Relaxed structures from a DFT study of the asymmetric 46.4° grain boundary (12 -11 5)/(16 -3 -5) (Σ29) in CsCl-type RhAl

They can include metastable forms and reference structures, such as a clean host or a free molecule. Learned potentials proposed many of the starting structures, and made any amorphous part.

A form of the boundary (185 Al and 185 Rh atoms), relaxed in r2SCAN:
370
Lattice="8.9356 0 0.0003 -3.9714 16.9076 0.0078 1.2732 7.3041 33.1484" pbc="T T T"
Rh 2.977 1.485 0.1
Al 5.456 9.937 0.097
Rh 0.001 4.46 0.261
Al 2.481 12.912 0.259
Rh 5.956 7.435 0.431
Al -0.495 15.89 0.434
Al 0.495 1.952 0.633
Rh 2.976 10.401 0.618
Al 6.457 4.928 0.787
Rh -0.003 13.38 0.778
Al 3.477 7.904 0.96
Rh -2.98 16.359 0.952
Rh 6.951 2.415 1.139
Al 0.493 10.871 1.148
Rh 3.974 5.394 1.304
Al -2.482 13.848 1.31
Rh 0.993 8.374 1.482
Al 3.474 16.826 1.49
Al 4.469 2.886 1.668
Rh -1.987 11.335 1.656
Al 1.497 5.869 1.814
Rh 3.971 14.318 1.812
Al -1.496 8.835 2.022
Rh 0.991 17.293 2.005
Rh 1.99 3.351 2.186
Al 4.467 11.803 2.197
Rh -0.991 6.332 2.338
Al 1.495 14.794 2.339
Rh 4.957 9.304 2.534
Al 2.474 0.843 2.573
Al -0.495 3.816 2.715
Rh 1.986 12.263 2.689
Al 5.468 6.806 2.884
Rh -0.997 15.259 2.861
Rh 0.001 1.316 3.072
Al 2.479 9.764 3.109
Rh 5.962 4.278 3.215
Al -0.501 12.738 3.226
Rh 2.989 7.271 3.382
Al 5.476 15.742 3.383
Al 6.453 1.767 3.624
Rh -0.006 10.232 3.59
Rh 5.961 13.203 3.728
Al 3.483 4.752 3.765
Al 0.508 7.762 3.929
Rh 2.984 16.198 3.907
Rh 3.978 2.241 4.099
Al 6.438 10.686 4.14
Rh 1 5.237 4.215
Al 3.479 13.69 4.236
Rh 6.937 8.21 4.44
Al 0.499 16.664 4.494
Rh 3.976 11.166 4.626
Al 1.482 2.682 4.678
Rh 0.972 14.154 4.712
Al 7.443 5.712 4.778
Rh -1.985 17.129 5.015
Rh 7.951 3.161 5.137
Al 4.47 8.677 5.083
Al 1.469 11.59 5.19
Rh 4.963 6.162 5.28
Al -1.476 14.648 5.316
Rh 2.01 9.145 5.538
Rh -1 12.079 5.64
Al 5.444 3.592 5.713
Rh 4.975 15.111 5.731
Al 4.515 17.602 5.703
Al 2.54 6.709 5.801
Rh 2.031 18.048 6.05
Rh 2.974 4.105 6.133
Al -0.445 9.608 6.186
Rh -0.033 7.14 6.277
Al 5.395 12.513 6.261
Al 2.469 15.631 6.337
Rh 2.912 13.075 6.536
Al 3.552 1.628 6.623
Al 0.454 4.613 6.566
Rh 5.994 10.065 6.572
Rh -0.049 16.069 6.907
Al 6.404 7.603 6.967
Rh 6.897 5.027 7.093
Al 0.444 13.461 7.113
Rh 1.125 2.128 7.187
Al 3.604 10.596 7.264
Rh 3.964 8.096 7.57
Rh -2.054 13.927 7.581
Al 7.644 2.6 7.748
Al 4.383 5.343 7.675
Rh 1.143 10.955 7.733
Al -2.471 16.604 7.918
Rh 1.91 6.075 8.006
Al 4.364 14.574 7.97
Al -1.357 11.459 8.153
Rh 3.933 17.032 8.195
Rh 5.184 2.826 8.257
Al -0.604 6.459 8.582
Rh -1.045 8.954 8.59
Rh 1.872 14.846 8.578
Al 1.448 8.511 8.737
Al 1.085 4.103 9.021
Rh 3.574 12.591 9.096
Rh 5.85 6.529 9.217
Al -0.601 14.963 9.205
Al 1.195 17.207 9.172
Al 2.986 2.133 9.273
Rh 5.516 10.564 9.332
Al 1.16 12.671 9.649
Rh 7.587 4.278 9.704
Al 3.327 6.572 9.84
Rh 5.721 14.834 9.897
Al 3.089 10.412 10.057
Rh -3.377 18.929 10.088
Al 5.125 4.296 10.262
Rh -1.324 12.685 10.317
Al 5.204 8.474 10.532
Al 3.247 14.736 10.542
Rh 0.746 6.294 10.578
Rh -1.29 16.889 10.586
Al 3.1 18.859 10.564
Rh 0.656 10.448 10.719
Al 5.178 12.543 10.946
Rh 2.69 4.149 10.972
Al 7.195 6.285 11.24
Rh 0.723 14.691 11.239
Al 5.114 16.791 11.238
Al 7.135 10.355 11.283
Rh 0.695 18.879 11.31
Rh 2.633 8.357 11.367
Al 0.175 4.045 11.674
Rh 2.671 12.502 11.769
Rh 4.668 6.22 11.9
Al 0.131 8.302 11.937
Al -1.764 14.642 11.89
Rh 2.652 16.749 11.976
Al -1.825 18.841 12.13
Rh 4.649 10.352 12.197
Al 0.167 12.436 12.328
Rh 6.613 4.006 12.403
Al 2.187 6.116 12.59
Rh 4.652 14.582 12.595
Al 0.173 16.71 12.643
Rh 6.623 8.235 12.76
Al 2.114 10.31 12.87
Rh 4.619 18.757 12.87
Al 4.15 3.939 13.025
Rh 6.616 12.395 13.088
Rh 8.616 6.065 13.291
Al 2.171 14.515 13.268
Al 4.126 8.171 13.429
Rh -2.318 16.62 13.421
Al 2.125 18.702 13.517
Rh -0.354 10.242 13.572
Rh 1.646 3.898 13.787
Al 4.147 12.343 13.779
Al 6.129 5.997 13.965
Rh -0.326 14.453 13.965
Al 4.109 16.563 14.08
Rh 1.635 8.094 14.161
Al 6.109 10.195 14.289
Rh -0.342 18.657 14.254
Al 8.096 3.833 14.461
Rh 1.634 12.286 14.489
Al 6.126 14.386 14.646
Rh 3.639 5.931 14.669
Al 8.092 8.041 14.833
Rh 1.631 16.499 14.813
Rh 3.621 10.134 14.997
Al -2.838 18.589 14.964
Rh 5.606 3.774 15.176
Al -0.842 12.227 15.155
Al 1.151 5.878 15.373
Rh 3.63 14.335 15.359
Al -0.845 16.437 15.497
Rh 5.601 7.973 15.555
Al 1.125 10.071 15.683
Rh 3.614 18.531 15.674
Al 3.127 3.717 15.869
Rh 5.61 12.171 15.884
Al 1.145 14.275 16.048
Rh 7.593 5.815 16.067
Al 3.119 7.912 16.236
Rh 5.605 16.374 16.201
Rh 7.585 10.014 16.398
Al 1.127 18.473 16.372
Rh 0.637 3.66 16.572
Al 3.119 12.114 16.572
Al 5.11 5.739 16.784
Rh -1.348 14.197 16.758
Al 3.118 16.3 16.92
Rh 0.632 7.838 16.955
Al 5.093 9.937 17.108
Rh -1.356 18.397 17.089
Rh 0.628 12.04 17.273
Al 3.11 20.494 17.287
Rh 2.624 5.68 17.483
Al 5.112 14.14 17.473
Rh 0.637 16.239 17.602
Al 7.083 7.775 17.66
Rh 2.608 9.877 17.797
Al 5.086 18.333 17.784
Al 7.08 11.985 18.001
Rh 0.631 20.438 17.981
Al 9.075 5.622 18.193
Rh 2.616 14.078 18.159
Rh 4.607 7.713 18.344
Al -1.855 16.171 18.323
Al 0.112 9.826 18.511
Rh 2.598 18.28 18.487
Rh 4.604 11.926 18.668
Al -1.858 20.379 18.695
Rh 6.58 5.555 18.902
Al 0.129 14.017 18.868
Rh 4.602 16.118 18.995
Al 2.128 7.649 19.076
Rh 6.564 9.758 19.192
Al 0.109 18.215 19.191
Al 2.09 11.869 19.377
Rh 4.592 20.313 19.369
Al 4.112 5.51 19.64
Rh 6.591 13.97 19.584
Rh 8.555 7.592 19.736
Al 2.112 16.04 19.727
Al 4.066 9.697 19.888
Rh -2.379 18.147 19.866
Rh -0.379 11.817 20.068
Al 2.088 20.273 20.131
Rh 1.618 5.455 20.286
Al 4.124 13.902 20.287
Rh -0.386 15.977 20.396
Al 6.065 7.501 20.514
Rh 1.585 9.63 20.561
Al 4.05 18.095 20.567
Al 6.071 11.775 20.829
Rh -0.376 20.206 20.754
Al 8.062 5.371 21.027
Rh 1.589 13.86 20.959
Rh 3.585 7.463 21.18
Al 6.107 15.91 21.22
Al 8.002 9.57 21.266
Rh 1.569 17.991 21.257
Rh 3.566 11.71 21.387
Al 6.062 20.166 21.483
Rh 5.543 5.333 21.846
Rh 3.605 15.854 21.789
Al 1.124 7.42 21.919
Rh 5.515 9.521 21.918
Al -0.897 13.857 21.873
Al -0.958 17.927 21.916
Al 1.06 11.668 22.211
Rh 3.548 20.063 22.185
Rh 5.581 13.764 22.437
Al 3.138 5.352 22.593
Rh 7.528 7.322 22.57
Al 2.99 9.475 22.614
Al 1.034 15.737 22.624
Rh 5.492 17.918 22.578
Rh 7.561 11.526 22.84
Al 1.113 19.916 22.895
Rh 9.615 5.282 23.068
Al 3.148 13.8 23.1
Rh 0.517 9.378 23.26
Al 2.91 17.64 23.317
Al 5.077 11.541 23.507
Rh -1.35 19.933 23.452
Rh 0.721 13.648 23.824
Rh 0.387 17.683 23.939
Al 3.251 22.079 23.884
Al 5.042 7.005 23.984
Al 6.839 9.248 23.951
Rh 2.663 11.621 24.061
Al 5.152 20.108 24.136
Al 4.789 15.701 24.419
Rh 4.365 9.366 24.579
Rh 7.282 15.258 24.567
Al 6.841 17.752 24.575
Rh 1.053 21.386 24.899
Rh 2.304 7.18 24.961
Al 7.595 12.753 25.003
Al 8.708 7.607 25.239
Al 1.874 9.638 25.186
Rh 4.327 18.137 25.15
Rh 5.095 13.257 25.423
Al -1.406 21.611 25.408
Al 1.855 18.869 25.482
Rh 8.291 10.284 25.575
Rh 2.273 16.115 25.586
Al 2.634 13.615 25.892
Al 5.793 10.751 26.043
Rh 5.112 22.083 25.969
Rh -0.66 19.185 26.064
Rh 6.287 8.143 26.25
Al -0.167 16.608 26.189
Al 2.685 22.584 26.534
Rh 3.326 11.137 26.621
Rh 0.243 14.147 26.584
Al 5.783 19.598 26.591
Al 3.768 8.581 26.82
Al 0.842 11.699 26.895
Rh 6.27 17.071 26.88
Al 6.682 14.604 26.971
Rh 3.264 20.107 27.023
Rh 4.206 6.163 27.107
Rh 1.262 9.101 27.425
Al 3.697 17.503 27.356
Al 0.794 20.62 27.443
Al 1.722 6.609 27.453
Rh 7.237 12.133 27.516
Rh 4.228 15.066 27.618
Al 7.714 9.564 27.84
Rh 1.274 18.05 27.877
Al 4.768 12.622 27.967
Rh -1.713 21.051 28.02
Rh 8.222 7.082 28.142
Al 1.767 15.535 28.073
Rh 5.266 10.058 28.444
Al -1.206 18.499 28.379
Rh 2.261 13.046 28.531
Al 4.756 21.529 28.479
Al 5.738 7.548 28.662
Rh -0.699 16.002 28.716
Al 2.758 10.522 28.921
Rh 5.238 18.974 28.942
Al -0.201 13.526 29.016
Rh 2.259 21.971 29.057
Rh 3.253 8.014 29.249
Al 5.729 16.45 29.227
Rh 0.276 11.009 29.428
Al 2.754 19.459 29.391
Al -0.216 22.445 29.532
Rh 6.244 13.979 29.566
Al 0.761 8.47 29.774
Rh 3.249 16.94 29.774
Al 6.739 11.474 29.93
Rh 0.275 19.934 29.942
Al 3.758 14.447 30.047
Rh 6.236 22.896 30.085
Rh 7.235 8.952 30.295
Al 0.77 17.406 30.272
Al 6.733 20.395 30.441
Rh 4.251 11.949 30.467
Rh 1.28 14.908 30.623
Al 3.763 23.368 30.583
Al 4.743 9.418 30.817
Rh 7.229 17.879 30.818
Al 1.77 12.408 30.959
Rh 4.248 20.86 30.971
Al 7.733 15.376 31.134
Rh 5.247 6.919 31.151
Rh 2.266 9.894 31.344
Al 4.74 18.342 31.342
Rh 8.225 12.877 31.5
Al 1.768 21.326 31.488
Al 2.763 7.386 31.666
Rh 5.244 15.838 31.674
Al 8.719 10.364 31.847
Rh 2.264 18.818 31.852
Al 5.745 13.34 32.009
Rh -0.714 21.797 32.017
Rh 9.217 7.853 32.205
Al 2.76 16.308 32.197
Rh 6.24 10.831 32.379
Al -0.219 19.284 32.37
Rh 3.262 13.811 32.539
Al 5.742 22.259 32.524
Al 6.733 8.322 32.722
Rh 0.281 16.777 32.725
Al 3.756 11.299 32.898
Rh 6.236 19.752 32.895
Al 0.781 14.275 33.06
Rh 3.26 22.727 33.056

A form of the boundary (171 Al and 171 Rh atoms), relaxed in r2SCAN:
342
Lattice="8.9356 0 0.0008 -3.9714 16.9076 0.0101 3.2701 -6.9771 30.7271" pbc="T T T"
Rh 7.445 1.488 0.091
Al 0.996 9.938 0.092
Rh 4.462 4.461 0.268
Al -1.983 12.913 0.282
Rh 1.487 7.431 0.446
Al 3.972 15.889 0.459
Al 4.964 1.953 0.62
Rh -1.489 10.407 0.618
Al 1.984 4.935 0.795
Rh 4.47 13.382 0.8
Al -0.994 7.899 0.98
Rh 1.49 16.348 0.969
Rh 2.48 2.423 1.136
Al 4.969 10.87 1.157
Rh -0.497 5.401 1.313
Al 1.988 13.854 1.33
Al 2.978 -0.089 1.502
Rh 5.462 8.363 1.493
Al 0.002 2.894 1.648
Rh 2.488 11.344 1.659
Rh -0.497 14.318 1.848
Al 5.948 5.862 1.863
Rh 0.502 0.372 2.008
Al 2.98 8.831 2.031
Rh 6.445 3.363 2.165
Al 0.006 11.817 2.189
Rh 3.467 6.332 2.37
Al -2.98 14.778 2.411
Al 6.947 0.843 2.538
Rh 0.496 9.292 2.521
Al 3.977 3.837 2.723
Rh -2.482 12.282 2.711
Al 0.988 6.792 2.942
Rh 3.478 15.25 2.906
Rh 4.468 1.306 3.044
Al -1.986 9.761 3.077
Rh 1.497 4.302 3.212
Al 3.996 12.77 3.232
Rh -1.492 7.258 3.422
Al 0.993 15.704 3.453
Al 1.987 1.784 3.585
Rh 4.48 10.226 3.576
Rh 1.502 13.221 3.747
Al 7.948 4.785 3.763
Rh 2.486 -0.729 3.938
Rh 8.428 2.261 4.021
Al 4.952 7.71 3.973
Al 1.993 10.717 4.075
Rh 5.445 5.234 4.28
Al -0.985 13.693 4.344
Al 8.927 -0.291 4.508
Rh 2.479 8.195 4.452
Al 5.947 2.738 4.613
Rh -0.51 11.176 4.563
Al 2.988 5.704 4.937
Rh 5.476 14.159 4.857
Rh 6.462 0.192 4.963
Al -0.01 8.613 5.027
Rh 3.47 3.189 5.111
Al 5.982 11.67 5.182
Rh 0.521 6.168 5.378
Rh 6.463 9.084 5.498
Al 3.04 14.634 5.53
Al 3.94 0.609 5.561
Al 1.036 3.735 5.61
Rh 3.499 12.137 5.578
Rh 1.466 1.153 5.93
Rh 0.551 15.087 5.868
Al 7.026 6.624 6.038
Rh 7.379 4.177 6.106
Al 3.914 9.531 6.087
Al 0.981 12.667 6.188
Al 7.899 1.64 6.394
Rh 4.548 7.094 6.391
Rh 1.435 10.102 6.37
Al 2.119 -1.318 6.507
Rh -1.537 13.082 6.753
Rh 5.38 2.03 6.922
Al 4.922 4.663 6.889
Rh 8.626 -0.856 7.033
Al -1.05 10.457 6.967
Al 2.174 7.623 7.101
Rh 2.486 5.118 7.422
Rh 5.39 10.907 7.439
Al 6.222 -0.364 7.548
Al 2.85 2.381 7.462
Rh -0.28 7.966 7.599
Al 4.963 13.583 7.697
Rh 0.385 3.142 7.813
Al 2.875 11.594 7.813
Rh 2.465 14.054 8.011
Al 6.149 8.323 8.061
Rh 3.907 -0.583 8.421
Al 6.819 3.414 8.407
Rh 0.386 11.832 8.415
Al -0.235 5.539 8.619
Al 8.612 1.116 8.85
Rh 2.11 9.6 8.927
Al -2.109 11.964 9.045
Al 1.539 -0.912 9.148
Rh 4.294 3.419 9.065
Rh 4.057 7.545 9.21
Al -0.273 14.02 9.433
Rh 6.117 1.237 9.539
Al -0.312 9.672 9.498
Al 1.803 3.485 9.685
Rh 6.236 5.486 9.722
Rh 4.225 11.839 9.747
Rh 8.071 -0.978 9.94
Al 1.595 7.403 9.855
Al 3.623 1.225 10.088
Rh 6.133 9.696 10.153
Al 3.68 5.439 10.348
Al 5.592 -1.068 10.421
Rh 8.199 3.283 10.41
Al 1.76 11.752 10.391
Rh 6.146 13.867 10.477
Rh -0.817 7.465 10.569
Al 3.691 9.544 10.788
Rh 1.188 1.131 10.863
Al 5.713 3.285 11.053
Rh -0.764 11.717 11.078
Al 3.607 13.796 11.093
Rh 1.164 5.347 11.188
Al 5.62 7.44 11.232
Rh 3.151 -1.027 11.263
Al 7.62 1.036 11.516
Rh 1.181 9.514 11.605
Rh 3.171 3.195 11.748
Al 5.675 11.636 11.75
Al 7.61 5.294 11.817
Rh 1.152 13.749 11.863
Al 9.582 -1.079 12.005
Rh 3.141 7.359 12.043
Rh 5.127 1.007 12.247
Al -1.315 9.449 12.179
Al 0.695 3.112 12.439
Rh 3.16 11.581 12.455
Al -1.326 13.695 12.539
Rh 5.129 5.232 12.58
Rh 7.095 -1.158 12.724
Al 0.631 7.313 12.707
Al 2.661 0.942 12.904
Rh 5.129 9.404 12.942
Rh 7.128 3.056 13.134
Al 0.681 11.51 13.13
Al 2.639 5.168 13.26
Rh 5.123 13.613 13.284
Al 4.613 -1.201 13.401
Rh 7.099 7.251 13.427
Rh 9.089 0.892 13.649
Al 2.652 9.344 13.63
Al 4.644 2.994 13.804
Rh -1.816 11.451 13.827
Rh 0.151 5.096 13.989
Al 2.626 13.555 13.96
Rh 2.139 -1.261 14.124
Al 4.612 7.194 14.127
Al 6.605 0.83 14.314
Rh 0.151 9.29 14.336
Rh 2.149 2.935 14.52
Al 4.634 11.388 14.519
Al 6.604 5.037 14.666
Rh 0.143 13.488 14.691
Al 8.574 -1.321 14.823
Rh 2.13 7.133 14.842
Rh 4.116 0.776 15.025
Al 6.606 9.231 15.021
Al 8.599 2.876 15.224
Rh 2.143 11.333 15.226
Al 1.636 -3.479 15.366
Rh 4.118 4.975 15.376
Rh 6.091 -1.402 15.512
Al -0.365 7.055 15.514
Al 1.628 0.699 15.717
Rh 4.118 9.154 15.713
Rh 6.104 2.797 15.896
Al -0.34 11.252 15.915
Rh 8.091 -3.557 16.047
Al 1.63 4.894 16.072
Al 3.6 -1.458 16.219
Rh 6.085 6.996 16.218
Rh 8.084 0.64 16.402
Al 1.629 9.1 16.424
Al 3.623 2.737 16.611
Rh 6.095 11.191 16.614
Rh 8.083 4.834 16.749
Al 5.608 -3.625 16.778
Rh 10.05 -1.52 16.911
Al 3.59 6.937 16.934
Al 5.582 0.587 17.108
Rh -0.855 9.039 17.089
Rh 1.135 2.679 17.311
Al 3.622 11.132 17.337
Rh 3.111 -3.682 17.454
Al 5.595 4.763 17.478
Al 7.553 -1.58 17.608
Rh 1.106 6.875 17.604
Rh 3.105 0.527 17.796
Al 5.574 8.988 17.834
Al 7.603 2.617 18.031
Rh 1.139 11.088 18.014
Al 9.56 -3.764 18.199
Rh 3.105 4.699 18.158
Rh 5.074 -1.651 18.283
Al 7.539 6.819 18.299
Rh 3.107 8.923 18.491
Al 9.55 0.481 18.559
Rh 5.094 2.572 18.695
Al -1.347 11.009 18.733
Rh 7.083 -3.819 18.875
Al 0.624 4.637 18.921
Al 2.559 -1.705 18.988
Rh 5.063 6.735 18.99
Rh 7.053 0.417 19.133
Al 0.614 8.894 19.222
Al 2.615 2.49 19.506
Rh 7.071 4.584 19.55
Rh 5.083 10.958 19.475
Al 4.627 -3.865 19.645
Rh 8.998 -1.787 19.66
Al 2.522 6.646 19.685
Al 4.543 0.387 19.95
Rh 7.046 8.8 19.875
Rh 9.052 2.466 20.169
Rh 2.088 -3.936 20.261
Al 6.475 -1.821 20.347
Rh 0.036 6.647 20.328
Al 2.642 10.999 20.317
Al 4.555 4.492 20.39
Rh 2.102 0.234 20.585
Al 4.612 8.705 20.65
Rh 0.163 10.909 20.798
Al 6.639 2.527 20.883
Rh 4.009 -1.908 20.991
Rh 1.998 4.445 21.016
Al 6.431 6.445 21.053
Al 8.546 0.258 21.24
Rh 2.117 8.693 21.199
Al 8.507 -4.089 21.305
Rh 4.177 2.386 21.528
Al 6.696 10.842 21.59
Al 10.343 -2.034 21.693
Rh 3.94 6.512 21.673
Rh 6.124 0.33 21.811
Al -0.377 8.815 21.888
Al 8.469 4.392 22.119
Rh 7.848 -1.901 22.323
Al 1.415 6.517 22.331
Rh 4.327 10.513 22.317
Rh 5.769 -4.123 22.727
Al 2.085 1.607 22.677
Al 5.359 -1.664 22.925
Rh 7.849 6.788 22.925
Al 3.271 -3.653 23.041
Rh 8.514 1.964 23.139
Al 2.012 10.294 23.19
Rh 2.844 -0.977 23.299
Rh 5.749 4.812 23.316
Al 5.384 7.55 23.276
Al 6.06 2.308 23.637
Rh -0.391 10.787 23.705
Al 9.285 -0.527 23.771
Al 3.312 5.267 23.849
Rh 2.854 7.901 23.816
Rh 9.771 -3.152 23.985
Al 6.115 11.248 24.231
Rh 3.686 2.837 24.347
Al 0.335 8.291 24.344
Rh 6.799 -0.172 24.368
Al 7.253 -2.736 24.55
Rh 0.856 5.754 24.632
Al 4.32 0.4 24.651
Al 1.208 3.307 24.7
Rh 6.768 8.778 24.808
Rh 7.684 -5.157 24.87
Al 7.198 6.196 25.128
Al 5.194 -4.703 25.208
Rh 4.736 -2.207 25.16
Rh 1.771 0.846 25.24
Al 4.294 9.321 25.177
Rh 7.713 3.762 25.36
Al 2.252 -1.739 25.556
Rh 4.765 6.741 25.627
Al 8.244 1.318 25.711
Al 5.246 4.226 25.801
Rh 1.772 9.739 25.775
Rh 2.758 -4.229 25.881
Al 2.288 7.192 26.125
Rh 8.744 -1.246 26.175
Al -0.693 10.222 26.23
Rh 5.755 1.736 26.286
Al 9.219 -3.762 26.394
Rh 2.79 4.697 26.458
Al 6.241 -0.786 26.663
Rh -0.194 7.67 26.717
Al 3.282 2.22 26.765
Rh 5.748 10.659 26.8
Rh 6.732 -3.291 26.991
Al 0.286 5.145 26.975
Rh 3.754 -0.295 27.162
Al 6.248 8.146 27.153
Al 7.242 -5.773 27.285
Rh 9.727 2.672 27.316
Al 4.238 -2.839 27.506
Rh 6.738 5.628 27.526
Al 10.221 0.17 27.661
Rh 3.766 8.624 27.694
Rh 4.756 -5.319 27.832
Al 7.246 3.139 27.796
Rh 10.716 -2.352 28.027
Al 4.257 6.094 28.015
Rh 7.739 0.639 28.217
Al 1.287 9.087 28.2
Al 11.215 -4.848 28.327
Rh 4.768 3.598 28.368
Al 8.228 -1.887 28.549
Rh 1.789 6.568 28.573
Al 5.254 1.1 28.707
Rh 7.732 9.559 28.73
Rh 8.731 -4.388 28.89
Al 2.286 4.069 28.875
Rh 5.746 -1.413 29.079
Al 8.232 7.036 29.09
Rh 2.772 1.568 29.245
Al 5.256 10.019 29.236
Al 6.246 -3.923 29.408
Rh 8.732 4.53 29.425
Al 3.265 -0.939 29.581
Rh 5.754 7.507 29.602
Rh 6.745 -6.418 29.769
Al 9.229 2.032 29.758
Rh 3.765 -3.452 29.938
Al 6.25 4.995 29.943
Rh 9.723 -0.477 30.12
Al 3.27 7.978 30.118
Al 4.262 -5.958 30.279
Rh 6.747 2.499 30.292
Al 10.217 -2.982 30.456
Rh 3.773 5.469 30.47
Al 7.238 -0.007 30.646
Rh 0.789 8.442 30.647
